Relaxed structures from a DFT study of the fcc Cu(111) / Pd3Si-terminated Fe2P-type Pd2Si(0001) junction

They can include metastable forms and reference structures, such as a clean host or a free molecule. Learned potentials proposed many of the starting structures, and made any amorphous part.

The stack (Cu35Pd21Si10), relaxed in r2SCAN under constraints:
66
Lattice="6.5805 0 0 -3.2903 5.6989 0 0 0 35" pbc="T T F"
Cu 2.82 0.543 6.5
Cu 0.47 1.357 6.5
Cu 4.7 2.171 6.5
Cu 2.35 2.985 6.5
Cu 0 3.799 6.5
Cu -2.35 4.613 6.5
Cu 1.88 5.428 6.5
Cu 1.41 0.271 8.588
Cu 5.64 1.085 8.588
Cu 3.29 1.9 8.588
Cu 0.94 2.714 8.588
Cu -1.41 3.528 8.588
Cu 2.82 4.342 8.588
Cu 0.47 5.156 8.588
Cu 3.759 3.256 10.642
Cu 6.567 0.002 10.663
Cu 4.221 0.81 10.678
Cu 1.882 1.617 10.663
Cu -0.464 2.45 10.664
Cu 1.409 4.078 10.678
Cu -0.935 4.88 10.678
Cu 0.472 1.357 12.732
Cu 4.708 2.179 12.712
Cu 2.356 2.976 12.711
Cu -2.359 4.614 12.71
Cu 2.823 0.519 12.803
Cu 0.021 3.812 12.805
Cu 1.861 5.438 12.803
Cu 1.37 0.245 14.815
Cu 5.64 1.131 14.817
Cu 3.328 1.894 14.78
Cu 0.982 2.69 14.818
Cu -1.424 3.561 14.78
Cu 2.799 4.31 14.779
Cu 0.471 5.154 15.257
Si 3.76 3.255 16.827
Pd 2.266 1.186 16.997
Pd -0.285 2.994 16.998
Pd 2.716 5.58 16.997
Si 0.469 5.153 17.852
Pd 4.509 1.649 18.64
Pd 1.995 3.405 18.64
Pd -1.807 4.707 18.642
Si 0.469 1.352 18.699
Si 3.759 3.254 20.319
Pd 2.31 1.106 20.352
Pd -0.236 3.067 20.351
Pd 2.62 5.584 20.351
Si 0.47 5.152 21.841
Pd 4.584 1.711 22.024
Pd 2.009 3.309 22.024
Pd -1.897 4.74 22.023
Si 0.468 1.352 22.107
Pd 2.469 1.02 23.724
Pd -0.243 3.254 23.724
Si 3.759 3.254 23.724
Pd 2.469 5.487 23.724
Si 0.469 1.354 25.425
Pd 4.637 1.732 25.425
Pd 2.002 3.254 25.425
Pd -1.943 4.775 25.425
Si 0.469 5.153 25.425
Pd 2.469 1.02 27.126
Pd -0.243 3.254 27.126
Si 3.759 3.254 27.126
Pd 2.469 5.487 27.126

The stack (Cu35Pd21Si10), relaxed in r2SCAN under constraints:
66
Lattice="6.5805 0 0 -3.2903 5.6989 0 0 0 35" pbc="T T F"
Cu 2.82 0.543 6.5
Cu 0.47 1.357 6.5
Cu 4.7 2.171 6.5
Cu 2.35 2.985 6.5
Cu 0 3.799 6.5
Cu -2.35 4.613 6.5
Cu 1.88 5.428 6.5
Cu 1.41 0.271 8.588
Cu 5.64 1.085 8.588
Cu 3.29 1.9 8.588
Cu 0.94 2.714 8.588
Cu -1.41 3.528 8.588
Cu 2.82 4.342 8.588
Cu 0.47 5.156 8.588
Cu 4.229 0.814 10.641
Cu 0.005 0.005 10.665
Cu 1.88 1.636 10.676
Cu -0.467 2.438 10.675
Cu 3.751 3.26 10.664
Cu 1.401 4.069 10.675
Cu -0.941 4.876 10.664
Cu 2.826 0.535 12.713
Cu 4.691 2.172 12.713
Cu 1.886 5.437 12.714
Cu 0.491 1.364 12.79
Cu 2.336 3.001 12.79
Cu -0.004 3.779 12.789
Cu -2.349 4.615 12.752
Cu 1.446 0.249 14.845
Cu 5.627 1.11 14.774
Cu 3.277 1.877 14.774
Cu -1.448 3.51 14.843
Cu 2.825 4.386 14.846
Cu 0.498 5.156 14.775
Cu 0.94 2.714 15.057
Si 4.229 0.811 16.783
Pd 0.222 0.838 17.01
Pd 2.913 3.028 17.012
Pd -0.321 4.262 17.011
Si -2.354 4.61 18.538
Pd 2.504 0.793 18.608
Pd 5.073 2.313 18.608
Si 0.937 2.709 18.554
Pd 1.813 5.027 18.613
Pd 0.246 0.835 20.275
Si 4.225 0.814 20.3
Pd 2.906 3.052 20.276
Pd -0.345 4.248 20.275
Pd 2.472 0.805 21.976
Pd 5.098 2.335 21.976
Si 0.937 2.712 21.974
Si -2.356 4.611 21.956
Pd 1.817 4.998 21.974
Pd 0.223 0.813 23.675
Si 4.225 0.813 23.675
Pd 2.936 3.046 23.675
Pd -0.355 4.279 23.675
Pd 2.468 0.813 25.376
Pd 5.103 2.334 25.376
Si 0.935 2.713 25.376
Si -2.356 4.612 25.376
Pd 1.813 4.991 25.376
Pd 0.223 0.813 27.077
Si 4.225 0.813 27.077
Pd 2.936 3.046 27.077
Pd -0.355 4.279 27.077

The stack (Cu35Pd21Si10), relaxed in r2SCAN under constraints:
66
Lattice="6.5805 0 0 -3.2903 5.6989 0 0 0 35" pbc="T T F"
Cu 2.82 0.543 6.5
Cu 0.47 1.357 6.5
Cu 4.7 2.171 6.5
Cu 2.35 2.985 6.5
Cu 0 3.799 6.5
Cu -2.35 4.613 6.5
Cu 1.88 5.428 6.5
Cu 1.41 0.271 8.588
Cu 5.64 1.085 8.588
Cu 3.29 1.9 8.588
Cu 0.94 2.714 8.588
Cu -1.41 3.528 8.588
Cu 2.82 4.342 8.588
Cu 0.47 5.156 8.588
Cu 4.224 0.808 10.669
Cu 1.878 1.633 10.669
Cu -0.474 2.435 10.662
Cu 3.765 3.252 10.67
Cu 1.415 4.069 10.663
Cu -0.944 4.888 10.662
Cu 3.289 5.697 10.667
Cu 0.002 3.796 12.704
Cu 2.814 0.556 12.766
Cu 0.476 1.352 12.753
Cu 4.693 2.152 12.765
Cu 2.372 2.982 12.766
Cu -2.351 4.609 12.753
Cu 1.882 5.428 12.752
Cu 0.948 2.728 14.776
Cu -1.391 3.509 14.775
Cu 0.454 5.145 14.776
Cu 1.404 0.231 14.853
Cu 5.678 1.091 14.851
Cu 2.796 4.361 14.853
Cu 3.294 1.895 15.013
Si 0.005 3.797 16.785
Pd 4.509 0.378 17.011
Pd 1.372 1.603 17.012
Pd 4.004 3.71 17.011
Si -3.284 5.696 18.488
Si 3.296 1.897 18.596
Pd -0.815 2.282 18.609
Pd 1.726 3.842 18.61
Pd -0.894 5.262 18.612
Pd 4.551 0.373 20.281
Pd 1.35 1.568 20.281
Pd 3.986 3.745 20.28
Si 0.006 3.793 20.305
Si 3.294 1.895 21.992
Pd -0.861 2.268 21.982
Pd 1.759 3.809 21.982
Pd -0.883 5.304 21.981
Si -3.284 5.694 21.951
Pd 4.585 0.328 23.682
Pd 1.295 1.56 23.682
Si 0.006 3.793 23.682
Pd 4.007 3.793 23.682
Si 3.296 1.894 25.383
Pd -0.873 2.272 25.383
Pd 1.762 3.793 25.383
Pd -0.873 5.315 25.383
Si -3.285 5.693 25.383
Pd 4.585 0.328 27.084
Pd 1.295 1.56 27.084
Si 0.006 3.793 27.084
Pd 4.007 3.793 27.084

The stack (Cu35Pd21Si10), relaxed in r2SCAN under constraints:
66
Lattice="6.5805 0 0 -3.2903 5.6989 0 0 0 35" pbc="T T F"
Cu 2.82 0.543 6.5
Cu 0.47 1.357 6.5
Cu 4.7 2.171 6.5
Cu 2.35 2.985 6.5
Cu 0 3.799 6.5
Cu -2.35 4.613 6.5
Cu 1.88 5.428 6.5
Cu 1.41 0.271 8.588
Cu 5.64 1.085 8.588
Cu 3.29 1.9 8.588
Cu 0.94 2.714 8.588
Cu -1.41 3.528 8.588
Cu 2.82 4.342 8.588
Cu 0.47 5.156 8.588
Cu -0.004 0.006 10.663
Cu 4.221 0.808 10.663
Cu 1.876 1.626 10.687
Cu -0.468 2.435 10.659
Cu 3.749 3.252 10.66
Cu 1.414 4.066 10.664
Cu -0.941 4.891 10.66
Cu 4.708 2.169 12.715
Cu 0 3.804 12.716
Cu -2.352 4.608 12.717
Cu 1.882 5.426 12.735
Cu 2.822 0.563 12.805
Cu 0.49 1.346 12.805
Cu 2.334 2.973 12.806
Cu 4.272 0.84 14.823
Cu -0.447 2.474 14.787
Cu 3.777 3.224 14.789
Cu 1.372 4.094 14.825
Cu -0.974 4.891 14.788
Cu 3.293 5.654 14.826
Cu 1.882 1.631 15.26
Si -1.408 3.533 16.834
Pd -0.367 1.206 17.004
Pd 2.637 3.798 17.005
Pd 0.089 5.598 17.004
Si 1.883 1.635 17.844
Pd 4.156 2.081 18.649
Pd 0.357 3.379 18.647
Pd -2.155 5.14 18.648
Si 1.883 5.435 18.706
Si -1.407 3.534 20.325
Pd -0.272 1.202 20.359
Pd 2.588 3.722 20.359
Pd 0.045 5.68 20.36
Si 1.882 1.635 21.844
Pd 4.248 2.048 22.03
Pd 0.342 3.477 22.031
Pd -2.231 5.077 22.031
Si 1.884 5.435 22.118
Pd 3.172 0.068 23.731
Pd -0.118 1.3 23.731
Si -1.407 3.534 23.731
Pd 2.594 3.534 23.731
Si 1.883 1.634 25.432
Pd 4.295 2.013 25.432
Pd 0.349 3.534 25.432
Pd -2.286 5.055 25.432
Si 1.883 5.433 25.432
Pd 3.172 0.068 27.134
Pd -0.118 1.3 27.134
Si -1.407 3.534 27.134
Pd 2.594 3.534 27.134

The stack (Cu35Pd21Si10), relaxed in r2SCAN under constraints:
66
Lattice="6.5805 0 0 -3.2903 5.6989 0 0 0 35" pbc="T T F"
Cu 2.82 0.543 6.5
Cu 0.47 1.357 6.5
Cu 4.7 2.171 6.5
Cu 2.35 2.985 6.5
Cu 0 3.799 6.5
Cu -2.35 4.613 6.5
Cu 1.88 5.428 6.5
Cu 1.41 0.271 8.588
Cu 5.64 1.085 8.588
Cu 3.29 1.9 8.588
Cu 0.94 2.714 8.588
Cu -1.41 3.528 8.588
Cu 2.82 4.342 8.588
Cu 0.47 5.156 8.588
Cu 6.576 0.003 10.667
Cu 4.225 0.809 10.666
Cu 1.877 1.627 10.684
Cu -0.468 2.436 10.657
Cu 3.75 3.253 10.658
Cu 1.412 4.07 10.667
Cu -0.942 4.89 10.657
Cu 4.71 2.17 12.719
Cu -0.002 3.805 12.718
Cu -2.352 4.606 12.72
Cu 2.827 0.56 12.791
Cu 0.485 1.342 12.792
Cu 2.333 2.979 12.792
Cu 1.882 5.426 12.757
Cu -0.456 2.468 14.783
Cu 3.775 3.236 14.784
Cu -0.964 4.888 14.784
Cu 4.269 0.834 14.854
Cu 1.378 4.096 14.852
Cu 3.288 5.66 14.856
Cu 1.881 1.632 15.058
Si -1.411 3.536 16.79
Pd 3.132 0.089 17.02
Pd -0.086 1.322 17.02
Pd 2.592 3.496 17.019
Si 1.88 5.435 18.537
Si 1.88 1.637 18.569
Pd 4.329 2.032 18.616
Pd 0.311 3.558 18.618
Pd -2.291 5.015 18.619
Pd 3.155 0.103 20.283
Pd -0.088 1.297 20.285
Si -1.411 3.534 20.309
Pd 2.569 3.507 20.283
Si 1.877 1.637 21.984
Pd 4.298 2.013 21.985
Pd 0.342 3.545 21.984
Pd -2.294 5.049 21.984
Si 1.881 5.436 21.962
Pd 3.168 0.071 23.684
Pd -0.122 1.303 23.684
Si -1.412 3.537 23.684
Pd 2.59 3.537 23.684
Si 1.879 1.637 25.385
Pd 4.291 2.015 25.385
Pd 0.345 3.537 25.385
Pd -2.29 5.058 25.385
Si 1.879 5.436 25.385
Pd 3.168 0.071 27.086
Pd -0.122 1.303 27.086
Si -1.412 3.537 27.086
Pd 2.59 3.537 27.086

The stack (Cu33Pd21Si10), relaxed in r2SCAN under constraints:
64
Lattice="6.5805 0 0 -3.2903 5.6989 0 0 0 35" pbc="T T F"
Cu 2.82 0.543 6.5
Cu 0.47 1.357 6.5
Cu 4.7 2.171 6.5
Cu 2.35 2.985 6.5
Cu 0 3.799 6.5
Cu -2.35 4.613 6.5
Cu 1.88 5.428 6.5
Cu 1.41 0.271 8.588
Cu 5.64 1.085 8.588
Cu 3.29 1.9 8.588
Cu 0.94 2.714 8.588
Cu -1.41 3.528 8.588
Cu 2.82 4.342 8.588
Cu 0.47 5.156 8.588
Cu -0.942 4.881 10.617
Cu 6.568 0.002 10.682
Cu 4.239 0.816 10.682
Cu 1.865 1.635 10.668
Cu -0.472 2.427 10.682
Cu 3.756 3.237 10.669
Cu 1.423 4.074 10.669
Cu 2.819 0.528 12.666
Cu -0.007 3.799 12.667
Cu -2.343 4.611 12.666
Cu 4.707 2.189 12.849
Cu 2.349 2.98 12.799
Cu 0.487 1.334 12.851
Cu 1.856 5.417 12.851
Cu -0.941 4.879 14.666
Cu 3.209 1.581 14.793
Cu 0.708 2.935 14.795
Cu 3.131 4.424 14.794
Cu 5.64 1.081 14.876
Pd 1.152 0.726 16.362
Si 2.351 2.979 16.433
Pd -1.681 3.071 16.361
Pd 0.997 5.143 16.362
Si 5.639 1.079 17.89
Si -0.941 4.877 18.03
Pd 3.27 1.463 18.064
Pd 0.576 2.939 18.064
Pd 3.201 4.535 18.065
Pd 1.104 0.718 19.757
Pd -1.651 3.022 19.756
Si 2.349 2.979 19.753
Pd 1.016 5.191 19.758
Si 5.638 1.079 21.406
Pd 3.237 1.467 21.448
Pd 0.594 2.964 21.447
Pd 3.216 4.506 21.446
Si -0.941 4.877 21.442
Pd 1.059 0.745 23.143
Pd -1.653 2.979 23.143
Si 2.348 2.979 23.143
Pd 1.059 5.212 23.143
Si 5.639 1.079 24.844
Pd 3.227 1.458 24.844
Pd 0.592 2.979 24.844
Pd 3.227 4.5 24.844
Si -0.942 4.879 24.844
Pd 1.059 0.745 26.545
Pd -1.653 2.979 26.545
Si 2.348 2.979 26.545
Pd 1.059 5.212 26.545

The stack (Cu31Pd21Si10), relaxed in r2SCAN under constraints:
62
Lattice="6.5805 0 0 -3.2903 5.6989 0 0 0 35" pbc="T T F"
Cu 2.82 0.543 6.5
Cu 0.47 1.357 6.5
Cu 4.7 2.171 6.5
Cu 2.35 2.985 6.5
Cu 0 3.799 6.5
Cu -2.35 4.613 6.5
Cu 1.88 5.428 6.5
Cu 1.41 0.271 8.588
Cu 5.64 1.085 8.588
Cu 3.29 1.9 8.588
Cu 0.94 2.714 8.588
Cu -1.41 3.528 8.588
Cu 2.82 4.342 8.588
Cu 0.47 5.156 8.588
Cu 6.577 0.001 10.638
Cu 4.24 0.818 10.618
Cu 1.866 1.641 10.649
Cu -0.48 2.463 10.684
Cu 3.73 3.245 10.676
Cu -0.945 4.865 10.658
Cu 1.392 4.053 10.763
Cu 2.84 0.569 12.6
Cu 0.501 1.383 12.707
Cu 4.731 2.187 12.742
Cu -2.387 4.615 12.683
Cu 1.864 5.47 12.705
Cu 2.352 2.995 12.992
Cu -0.008 3.841 13.069
Cu 1.614 0.163 14.616
Cu 4.045 0.848 14.707
Si 4.52 3.425 14.779
Cu 2.633 4.895 14.904
Pd -0.264 1.787 15.135
Pd 2.38 2.457 15.664
Pd 0.035 4.401 15.773
Pd 1.387 0.301 17.217
Pd 4.697 2.892 17.201
Si 3.79 0.661 17.3
Si 0.597 2.593 17.397
Pd 2.147 4.595 17.456
Pd -0.627 1.146 19.043
Pd 2.641 2.195 18.981
Pd -0.182 4.441 18.968
Si 3.932 4.486 18.959
Pd 2.12 4.499 20.634
Pd 1.466 0.307 20.702
Si 3.876 0.689 20.704
Si 0.587 2.606 20.741
Pd 4.728 2.99 20.718
Pd 5.865 1.036 22.385
Pd 2.574 2.268 22.385
Pd -0.138 4.501 22.385
Si 3.864 4.501 22.385
Pd 1.452 0.324 24.086
Si 3.864 0.702 24.086
Si 0.574 2.602 24.086
Pd 4.742 2.98 24.086
Pd 2.107 4.501 24.086
Pd 5.865 1.036 25.787
Pd 2.574 2.268 25.787
Pd -0.138 4.501 25.787
Si 3.864 4.501 25.787

The stack (Cu34Pd21Si10), relaxed in r2SCAN under constraints:
65
Lattice="6.5805 0 0 -3.2903 5.6989 0 0 0 35" pbc="T T F"
Cu 2.82 0.543 6.5
Cu 0.47 1.357 6.5
Cu 4.7 2.171 6.5
Cu 2.35 2.985 6.5
Cu 0 3.799 6.5
Cu -2.35 4.613 6.5
Cu 1.88 5.428 6.5
Cu 1.41 0.271 8.588
Cu 5.64 1.085 8.588
Cu 3.29 1.9 8.588
Cu 0.94 2.714 8.588
Cu -1.41 3.528 8.588
Cu 2.82 4.342 8.588
Cu 0.47 5.156 8.588
Cu 3.748 3.248 10.647
Cu -0.943 4.866 10.649
Cu 6.573 0.005 10.669
Cu 4.241 0.809 10.65
Cu 1.872 1.634 10.662
Cu -0.463 2.449 10.675
Cu 1.409 4.075 10.708
Cu 2.833 0.514 12.644
Cu 4.711 2.163 12.714
Cu -2.377 4.592 12.696
Cu 0.467 1.367 12.779
Cu 2.343 2.984 12.797
Cu 0.013 3.812 12.832
Cu 1.865 5.436 12.828
Cu 1.529 0.188 14.646
Cu 3.314 1.719 14.691
Cu -1.451 3.526 14.775
Cu 5.628 1.075 14.902
Cu 2.764 4.387 14.907
Cu 1.018 2.682 14.988
Pd 0.305 5.106 16.301
Si -0.6 2.684 16.728
Pd 0.64 0.407 16.912
Pd 3.512 2.873 16.877
Si 2.71 0.841 18.234
Pd 1.179 2.803 18.318
Pd 5.078 1.123 18.408
Pd -1.326 4.244 18.502
Si 2.787 4.616 18.541
Pd 0.786 0.532 20.055
Si -0.519 2.675 20.097
Pd 3.419 2.66 20.055
Pd 0.815 4.913 20.173
Si 2.743 0.791 21.799
Pd 5.159 1.199 21.792
Pd 1.212 2.691 21.824
Pd -1.446 4.218 21.762
Si 2.742 4.606 21.816
Pd 0.737 0.472 23.494
Si -0.552 2.706 23.494
Pd 3.45 2.706 23.494
Pd 0.737 4.939 23.494
Si 2.738 0.806 25.195
Pd 5.15 1.185 25.195
Pd 1.205 2.706 25.195
Pd -1.43 4.227 25.195
Si 2.738 4.605 25.195
Pd 0.737 0.472 26.897
Si -0.552 2.706 26.897
Pd 3.45 2.706 26.897
Pd 0.737 4.939 26.897

One of the parted halves (Cu35), relaxed in r2SCAN with the first 14 atoms held:
35
Lattice="6.5805 0 0 -3.2903 5.6989 0 0 0 35" pbc="T T F"
Cu 2.82 0.543 6.5
Cu 0.47 1.357 6.5
Cu 4.7 2.171 6.5
Cu 2.35 2.985 6.5
Cu 0 3.799 6.5
Cu -2.35 4.613 6.5
Cu 1.88 5.428 6.5
Cu 1.41 0.271 8.588
Cu 5.64 1.085 8.588
Cu 3.29 1.9 8.588
Cu 0.94 2.714 8.588
Cu -1.41 3.528 8.588
Cu 2.82 4.342 8.588
Cu 0.47 5.156 8.588
Cu 4.233 0.812 10.666
Cu 1.883 1.626 10.666
Cu -0.468 2.441 10.666
Cu 3.762 3.254 10.666
Cu 1.413 4.069 10.667
Cu -0.937 4.883 10.666
Cu -3.288 5.697 10.666
Cu 2.826 0.539 12.745
Cu 0.475 1.353 12.746
Cu 4.705 2.167 12.745
Cu 2.355 2.982 12.746
Cu 0.005 3.796 12.746
Cu -2.345 4.609 12.746
Cu 1.885 5.424 12.746
Cu 1.417 0.263 14.816
Cu 5.647 1.077 14.815
Cu 3.297 1.892 14.815
Cu 0.947 2.706 14.817
Cu -1.404 3.52 14.816
Cu 2.827 4.333 14.817
Cu 0.478 5.148 14.817

One of the parted halves (Pd21Si10), relaxed in r2SCAN with the first 13 atoms held:
31
Lattice="6.5805 0 0 -3.2903 5.6989 0 0 0 35" pbc="T T F"
Pd 4.585 0.328 23.682
Pd 1.295 1.56 23.682
Si 0.006 3.793 23.682
Pd 4.007 3.793 23.682
Si 3.296 1.894 25.383
Pd -0.873 2.272 25.383
Pd 1.762 3.793 25.383
Pd -0.873 5.315 25.383
Si -3.285 5.693 25.383
Pd 4.585 0.328 27.084
Pd 1.295 1.56 27.084
Si 0.006 3.793 27.084
Pd 4.007 3.793 27.084
Si 0.006 3.793 16.936
Pd 4.535 0.241 17
Pd 1.246 1.649 16.999
Pd 4.109 3.792 17
Si 3.296 1.895 18.376
Si -3.285 5.693 18.374
Pd -0.888 2.24 18.612
Pd 1.799 3.795 18.613
Pd -0.892 5.346 18.611
Pd 4.572 0.327 20.32
Pd 1.298 1.57 20.322
Si 0.005 3.793 20.284
Pd 4.016 3.787 20.32
Si 3.294 1.894 21.929
Si -3.284 5.695 21.915
Pd -0.87 2.272 21.997
Pd 1.761 3.798 21.995
Pd -0.874 5.31 21.997
